Crystal record: HfZrSeTe5 (Pm)

This crystal was modelled from HfZrSeS5 (Pm; itself a constructed crystal) by replacing S by Te.

VASP relaxed the cell in r2SCAN+D3(BJ), with PBE PAW potentials (Se, Zr_sv, Te, Hf_pv), a 520 eV cutoff, Gaussian smearing of 0.1 eV. That geometry also served for the hybrid HSE06+D3(BJ) (VASP). A copy was also relaxed with rev-vdW-DF2 (VASP) and optPBE-vdW (VASP).

Computing times, on virtual CPUs of a shared Intel Xeon server
Method | k-points | One run
r2SCAN+D3(BJ) (VASP) | 7×10×4 | 4.9 min on 4 CPUs
rev-vdW-DF2 (VASP) | 7×10×4 | 2.8 min on 4 CPUs
optPBE-vdW (VASP) | 7×10×4 | 3.2 min on 6 CPUs
r2SCAN+rVV10 (VASP) | 7×10×4 | 8 min on 4 CPUs
HSE06+D3(BJ) (VASP) | 6×10×4 | 53 min on 16 CPUs
One run is the wall time to compute the 8-atom cell from scratch, at fixed geometry with those k-points, plus any analysis of its bands, orbitals and charges, which differs between methods. HSE06+D3(BJ) (VASP) takes its exact exchange from every second k-point along each axis.

HSE06+D3(BJ) tends to make a metal's bands too wide and its moments too large, so a GGA is often nearer to measurement. optPBE-vdW is a nonlocal van der Waals functional whose exchange was fitted to molecular dimers. The density of states is a broadened average over interpolated bands, and can be 20% or more from the value at the Fermi level itself.

The crystal is monoclinic (Pm). Its primitive cell in extended XYZ format, in Å:
8
Lattice="5.8161 0 -0.0698 0 3.9143 0 -1.3377 0 10.0169" pbc="T T T"
Te 2.867 0 0.743
Te 1.64 0 4.763
Te 2.992 1.957 7.988
Te -0.037 1.957 7.921
Te -0.006 1.957 1.858
Se 4.205 0 4.399
Zr 2.922 1.957 2.962
Hf 4.435 0 9.603

Property | r2SCAN+D3(BJ) | HSE06+D3(BJ) | rev-vdW-DF2 | optPBE-vdW
Formation energy (eV/atom) | −0.842 | n/a | −0.730 | −0.716
Volume per atom (Å³) | 28.46 | n/a | 27.74 | 29.64
Density of states at E_F (states/eV per atom) | 0.23 | 0.14 | 0.30 | 0.30

It has no band gap in r2SCAN+D3(BJ), and the states at the Fermi level are mainly Te p. It has none in HSE06+D3(BJ) either.